Relaxed surfaces of SrNbO2N (Ima2)

Miller indices refer to the conventional cell with roughly a = 8.1 Å, b = 5.8 Å, c = 5.8 Å. A slab's termination, or an adsorbate's site, needn't be the most stable one. Unless it was free, the lattice is the bulk crystal's, which may come from another functional.

A (310) slab (10 N, 10 Nb, 20 O and 10 Sr atoms), relaxed in r2SCAN+rVV10 with the first 16 atoms held:
50
Lattice="5.7973 0 0 2.8987 9.4989 0 0 0 27.6331" pbc="T T F"
Nb 5.806 6.872 11.974
O 3.898 5.667 12.532
Sr 2.9 0.753 12.609
O 5.538 0.753 12.609
O 6.797 5.337 12.685
Nb 2.907 4.132 13.243
N 4.31 3.045 13.747
Sr 2.9 7.645 13.817
O 5.538 7.645 13.817
N 1.411 2.746 13.886
Nb 5.806 1.659 14.39
O 3.898 0.455 14.948
O 2.64 5.039 15.025
Sr 5.799 5.039 15.025
O 1 0.124 15.101
Nb 5.806 8.418 15.659
O 5.861 6.531 7.582
O 2.545 1.333 7.964
Sr 5.865 1.574 8.016
N 4.315 3.626 8.584
Nb 5.723 4.983 8.559
N 1.436 3.935 8.851
O 8.455 8.81 8.935
Sr 5.88 8.591 8.96
Nb 2.9 2.553 9.353
O 4.037 1.238 10.305
O 1.106 1.41 10.276
O 5.465 5.761 10.286
Sr 2.851 5.879 10.341
Nb 2.938 9.322 10.755
O 2.742 3.481 11.322
N 4.327 8.174 11.257
N 7.201 7.934 11.388
Sr 5.779 3.273 11.466
Sr 2.886 2.545 16.134
N 7.183 7.273 16.08
O 5.491 2.413 16.25
N 4.33 7.17 16.412
Nb 2.941 6.023 16.974
O 3.966 4.438 17.359
Sr 2.85 9.275 17.382
O 6.023 9.399 17.501
O 6.639 4.781 17.766
Nb 5.692 3.128 18.03
N 1.351 1.931 18.384
O 2.581 6.999 18.536
Sr 5.914 6.997 18.737
Nb 2.88 0.988 19.083
N 4.392 2.156 19.103
O 5.565 9.058 20.183

A (110) slab (12 N, 12 Nb, 24 O and 12 Sr atoms), relaxed in r2SCAN+rVV10 with the first 28 atoms held:
60
Lattice="5.7973 0 0 0 9.8401 0 0 0 29.3933" pbc="T T F"
O 1 4.132 12.217
O 3.898 9.052 12.217
Sr 2.9 1.565 12.364
O 5.538 1.565 12.364
Sr 0.001 6.485 12.364
O 2.64 6.485 12.364
O 3.898 3.919 12.512
O 1 8.839 12.512
Nb 0.008 3.144 13.59
Nb 2.907 8.064 13.59
N 1.411 2.444 14.563
N 4.31 7.364 14.563
Sr 2.9 4.808 14.697
O 5.538 4.808 14.697
Sr 0.001 9.728 14.697
O 2.64 9.728 14.697
N 4.31 2.252 14.831
N 1.411 7.172 14.831
Nb 2.907 1.552 15.803
Nb 0.008 6.472 15.803
O 1 0.777 16.881
O 3.898 5.697 16.881
Sr 0.001 3.131 17.029
O 2.64 3.131 17.029
Sr 2.9 8.051 17.029
O 5.538 8.051 17.029
O 3.898 0.564 17.177
O 1 5.484 17.177
O 0.012 7.253 7.441
Sr 5.511 9.667 7.742
O 3.017 9.651 7.913
O 1.103 2.035 8.008
Nb 2.528 1.283 8.954
Nb 5.682 6.483 9.093
N 4.486 0.955 9.891
N 4.266 5.394 9.932
N 1.408 5.79 9.911
Sr 5.787 3.171 10.046
O 5.375 8.072 10.099
N 1.493 0.41 10.24
O 2.602 3.063 10.191
Sr 2.762 8.062 10.183
Nb 2.844 4.772 11.041
Nb 5.587 0.022 11.144
Nb 2.689 4.674 18.25
Nb 5.743 9.764 18.352
O 5.501 1.633 19.202
N 4.392 4.286 19.153
Sr 5.661 6.474 19.21
Sr 2.889 1.525 19.348
O 2.477 6.465 19.295
N 1.587 3.741 19.502
N 4.307 8.746 19.482
N 1.367 9.142 19.461
Nb 2.783 8.053 20.301
Nb 5.427 3.413 20.439
O 4.001 2.661 21.385
O 0.119 4.885 21.48
Sr 2.613 4.869 21.652
O 2.911 7.283 21.952

A (100) slab (6 N, 6 Nb, 12 O and 6 Sr atoms), relaxed in r2SCAN+rVV10 with the first 10 atoms held:
30
Lattice="5.7455 0 0 0 5.7973 0 0 0 25.3857" pbc="T T F"
Sr 0 0.001 11.694
O 0 2.64 11.694
Sr 2.873 2.9 11.694
O 2.873 5.538 11.694
Nb 2.946 0.008 13.691
O 1.254 1 13.691
N 4.144 1.411 13.691
Nb 5.672 2.907 13.691
O 1.619 3.898 13.691
N 4.474 4.31 13.691
O 5.502 2.622 7.725
O 3.116 5.52 7.725
Sr 5.625 0.025 7.944
Sr 2.993 2.924 7.944
N 1.556 1.392 9.609
N 1.316 4.29 9.609
Nb 0.08 2.88 9.65
Nb 2.793 5.779 9.65
O 4.446 1.076 9.79
O 4.172 3.974 9.79
O 0.119 2.664 15.695
O 2.754 5.562 15.695
Sr 2.896 2.87 15.814
Sr 5.722 5.768 15.814
O 4.302 1.183 17.563
Nb 0.104 2.895 17.603
O 4.316 4.082 17.563
Nb 2.768 5.794 17.603
N 1.44 1.237 17.764
N 1.433 4.136 17.764

A (310) slab (16 N, 16 Nb, 32 O and 16 Sr atoms), relaxed in r2SCAN+rVV10 with the first 28 atoms held:
80
Lattice="5.7973 0 0 2.8987 9.4989 0 0 0 34.8811" pbc="T T F"
N 1.411 2.746 13.886
Nb 5.806 1.659 14.39
O 3.898 0.455 14.948
O 2.64 5.039 15.025
Sr 5.799 5.039 15.025
O 1 0.124 15.101
Nb 5.806 8.418 15.659
Sr 2.9 2.432 16.233
O 5.538 2.432 16.233
N 7.208 7.332 16.163
N 4.31 7.032 16.302
Nb 2.907 5.945 16.806
O 6.797 4.741 17.364
Sr 2.9 9.325 17.441
O 5.538 9.325 17.441
O 3.898 4.41 17.517
Nb 5.806 3.206 18.075
N 1.411 2.119 18.579
O 2.64 6.718 18.649
Sr 5.799 6.718 18.649
N 4.31 1.819 18.718
Nb 2.907 0.732 19.222
O 3.898 9.027 19.78
Sr 2.9 4.112 19.857
O 5.538 4.112 19.857
O 6.797 8.696 19.933
Nb 2.907 7.492 20.491
N 4.31 6.405 20.995
O 5.905 6.567 7.675
O 2.521 1.369 7.973
Sr 5.854 1.614 8.051
N 4.261 3.678 8.448
Nb 5.676 5.01 8.614
O 8.449 8.863 8.935
N 1.367 3.925 8.951
Sr 5.856 8.64 8.985
Nb 2.911 2.618 9.316
O 4.127 1.357 10.271
O 1.193 1.376 10.364
O 5.324 5.697 10.353
Sr 2.786 5.931 10.443
Nb 2.919 9.332 10.764
O 2.83 3.54 11.322
N 7.105 7.983 11.333
N 4.252 8.123 11.256
Sr 5.806 3.275 11.478
Nb 5.741 6.9 12.012
Sr 2.922 0.813 12.516
O 6.839 5.372 12.619
O 5.526 0.674 12.658
O 3.916 5.746 12.712
Nb 2.924 4.128 13.227
N 4.317 3.032 13.745
Sr 2.854 7.71 13.846
O 5.595 7.693 13.794
O 2.595 1.525 21.039
Sr 5.813 1.463 21.085
N 7.19 6.089 21.105
Nb 5.795 4.992 21.597
O 3.946 3.764 22.127
O 2.61 8.332 22.298
O 6.851 3.547 22.431
Sr 5.8 8.393 22.36
Nb 2.956 2.216 22.871
N 4.326 1.079 23.289
Sr 2.874 5.838 23.335
O 5.467 5.766 23.481
N 1.467 0.972 23.631
Nb 2.963 9.336 24.22
Sr 5.792 3.106 24.632
O 3.964 7.755 24.618
O 3.184 3.208 24.718
O 6.636 8.113 24.996
Nb 5.702 6.443 25.257
N 7.186 5.258 25.583
O 5.499 0.825 25.771
Sr 3.035 0.826 25.982
Nb 2.907 4.307 26.291
N 4.431 5.457 26.346
O 2.651 2.883 27.391
